Relaxed crystal structures

Ba3GaTiN4 (Cmcm), relaxed in r2SCAN:
{"group": "Cmcm", "cell": {"a": 5.895, "b": 18.918, "c": 7.219}, "sites": [["Ba", "4a", 0, 0, 0], ["Ba", "8f", 0, 0.3292, 0.0023], ["Ga", "4c", 0, 0.8161, 0.25], ["Ti", "4c", 0, 0.1859, 0.25], ["N", "8f", 0, 0.137, 0.0021], ["N", "8g", 0.2478, 0.2475, 0.25]]}

Ba3GaTiN4 (Pnna), relaxed in r2SCAN:
{"group": "Pnna", "cell": {"a": 6.302, "b": 10.3, "c": 10.286}, "sites": [["Ba", "4c", 0.25, 0, 0.5989], ["Ba", "8e", 0.1171, 0.345, 0.5838], ["Ga", "4c", 0.25, 0, 0.2682], ["Ti", "4d", 0.1552, 0.25, 0.25], ["N", "8e", 0.3441, 0.1533, 0.3681], ["N", "8e", 0.0216, 0.094, 0.1721]]}

Ba3GaTiN4 (P-1), relaxed in r2SCAN:
{"group": "P-1", "cell": {"a": 6.278, "b": 10.433, "c": 10.253, "alpha": 89.63, "beta": 89, "gamma": 89.68}, "sites": [["Ba", "2i", 0.2489, 0.001, 0.6004], ["Ba", "2i", 0.2445, 0.503, 0.906], ["Ba", "2i", 0.1107, 0.3446, 0.5944], ["Ba", "2i", 0.3875, 0.6592, 0.5819], ["Ba", "2i", 0.114, 0.1638, 0.924], ["Ba", "2i", 0.3742, 0.849, 0.9174], ["Ti", "2i", 0.257, -0.0109, 0.2692], ["Ti", "2i", 0.1554, 0.2525, 0.2482], ["Ga", "2i", 0.2544, 0.4954, 0.237], ["Ga", "2i", 0.3434, 0.743, 0.2504], ["N", "2i", 0.3493, 0.1404, 0.3618], ["N", "2i", 0.1583, 0.8528, 0.3814], ["N", "2i", 0.3467, 0.3449, 0.1325], ["N", "2i", 0.1358, 0.6412, 0.1446], ["N", "2i", 0.0356, 0.0725, 0.1718], ["N", "2i", 0.4841, 0.8972, 0.1721], ["N", "2i", 0.0368, 0.3977, 0.3436], ["N", "2i", 0.4867, 0.5905, 0.3248]]}

Ba3GaTiN4 (P-1), relaxed in r2SCAN:
{"group": "P-1", "cell": {"a": 5.773, "b": 6.696, "c": 10.246, "alpha": 91.95, "beta": 82.56, "gamma": 68.01}, "sites": [["Ba", "2i", 0.1875, 0.2001, 0.9487], ["Ba", "2i", 0.6236, 0.6828, 0.5728], ["Ba", "2i", 0.0914, 0.856, 0.3229], ["Ga", "2i", 0.5049, 0.4405, 0.1191], ["Ti", "2i", 0.8792, 0.3872, 0.2643], ["N", "2i", 0.8073, 0.1862, 0.151], ["N", "2i", 0.9125, 0.2859, 0.4357], ["N", "2i", 0.1751, 0.4354, 0.1888], ["N", "2i", 0.5787, 0.6417, 0.2626]]}

Ba3GaTiN4 (C2/c), relaxed in r2SCAN:
{"group": "C2/c", "cell": {"a": 12.177, "b": 5.781, "c": 20.707, "beta": 95.03}, "sites": [["Ba", "8f", 0.4036, 0.7352, 0.0259], ["Ba", "8f", 0.1545, 0.1325, 0.2085], ["Ba", "8f", 0.4321, 0.1026, 0.164], ["Ga", "8f", 0.2224, 0.2523, 0.0582], ["Ti", "8f", 0.2006, 0.6343, 0.1311], ["N", "8f", 0.0937, 0.4462, 0.0792], ["N", "8f", 0.1537, 0.6529, 0.2167], ["N", "8f", 0.2221, 0.9389, 0.0949], ["N", "8f", 0.3304, 0.456, 0.1212]]}

Ba3GaTiN4 (P21/c), relaxed in r2SCAN:
{"group": "P2_1/c", "cell": {"a": 5.726, "b": 21.535, "c": 6.34, "beta": 112.12}, "sites": [["Ba", "4e", 0.6489, 0.0204, 0.291], ["Ba", "4e", 0.9633, 0.1728, 0.5996], ["Ba", "4e", 0.3505, 0.1785, 0.2645], ["Ga", "4e", 0.9835, 0.0598, 0.9531], ["Ti", "4e", 0.5675, 0.1302, 0.8656], ["N", "4e", 0.6768, 0.0779, 0.6715], ["N", "4e", 0.4407, 0.2037, 0.7076], ["N", "4e", 0.2882, 0.0904, 0.9155], ["N", "4e", 0.8749, 0.1249, 0.151]]}

Ba3ZnTiN4 (Pnna), no spin, relaxed in r2SCAN:
{"group": "Pnna", "cell": {"a": 6.341, "b": 10.316, "c": 10.13}, "sites": [["Ba", "4c", 0.25, 0, 0.5902], ["Ba", "8e", 0.1121, 0.3476, 0.5855], ["Zn", "4c", 0.25, 0, 0.2703], ["Ti", "4d", 0.1645, 0.25, 0.25], ["N", "8e", 0.3484, 0.1579, 0.375], ["N", "8e", 0.0123, 0.106, 0.1703]]}

Ba3ZnTiN4 (P-1), no spin, relaxed in r2SCAN:
{"group": "P-1", "cell": {"a": 5.789, "b": 6.688, "c": 10.717, "alpha": 90.33, "beta": 77.34, "gamma": 66.95}, "sites": [["Ba", "2i", 0.1855, 0.2003, 0.9327], ["Ba", "2i", 0.6136, 0.6825, 0.5526], ["Ba", "2i", 0.112, 0.8493, 0.3248], ["Zn", "2i", 0.5286, 0.3585, 0.142], ["Ti", "2i", 0.9083, 0.3909, 0.2618], ["N", "2i", 0.8528, 0.1734, 0.1593], ["N", "2i", 0.957, 0.2805, 0.4216], ["N", "2i", 0.1812, 0.4649, 0.1527], ["N", "2i", 0.6106, 0.6551, 0.3013]]}

Ba3GaTiN4 (C2/c), relaxed in r2SCAN:
{"group": "C2/c", "cell": {"a": 12.391, "b": 5.767, "c": 20.422, "beta": 96.22}, "sites": [["Ba", "8f", 0.1529, 0.3355, 0.2819], ["Ba", "8f", 0.9093, 0.777, 0.4635], ["Ba", "8f", 0.1774, 0.7191, 0.4125], ["Ga", "8f", 0.9659, 0.8851, 0.3087], ["Ti", "8f", 0.9399, 0.2765, 0.3812], ["N", "8f", 0.8377, 0.0773, 0.3272], ["N", "8f", 0.8915, 0.3073, 0.4662], ["N", "8f", 0.9637, 0.5715, 0.3414], ["N", "8f", 0.0682, 0.089, 0.3828]]}

Ba3GaTiN4 (C2), relaxed in r2SCAN:
{"group": "C2", "cell": {"a": 12.257, "b": 5.773, "c": 11.466, "beta": 116.36}, "sites": [["Ba", "4c", 0.8754, 0.3355, 0.058], ["Ba", "4c", 0.3051, 0.7498, 0.4191], ["Ba", "4c", 0.9837, 0.7192, 0.3273], ["Ga", "4c", 0.0891, 0.8666, 0.1164], ["Ti", "4c", 0.1844, 0.2526, 0.2623], ["N", "4c", 0.2375, 0.0614, 0.1567], ["N", "4c", 0.3155, 0.2694, 0.4335], ["N", "4c", 0.128, 0.5567, 0.19], ["N", "4c", 0.0466, 0.0747, 0.2465]]}

Ba3GaTiN4 (P1), relaxed in r2SCAN:
{"group": "P1", "cell": {"a": 6.358, "b": 7.573, "c": 7.787, "alpha": 106.81, "beta": 100.15, "gamma": 95.49}, "sites": [["Ba", "1a", 0, 0, 0], ["Ba", "1a", 0.0479, 0.0054, 0.5332], ["Ba", "1a", 0.2821, 0.4444, 0.9264], ["Ba", "1a", 0.5332, 0.0849, 0.2322], ["Ba", "1a", 0.7869, 0.5151, 0.613], ["Ba", "1a", 0.8437, 0.5068, 0.1654], ["Ga", "1a", 0.2392, 0.3814, 0.4366], ["Ga", "1a", 0.4537, 0.8075, 0.7801], ["Ti", "1a", 0.376, 0.7056, 0.3938], ["Ti", "1a", 0.5828, 0.1353, 0.7166], ["N", "1a", 0.2035, 0.6503, 0.5659], ["N", "1a", 0.2038, 0.7818, 0.2155], ["N", "1a", 0.393, 0.0717, 0.8684], ["N", "1a", 0.4245, 0.2643, 0.5789], ["N", "1a", 0.4436, 0.462, 0.2856], ["N", "1a", 0.6251, 0.8823, 0.5733], ["N", "1a", 0.8586, 0.2847, 0.837], ["N", "1a", 0.9577, 0.2386, 0.3145]]}
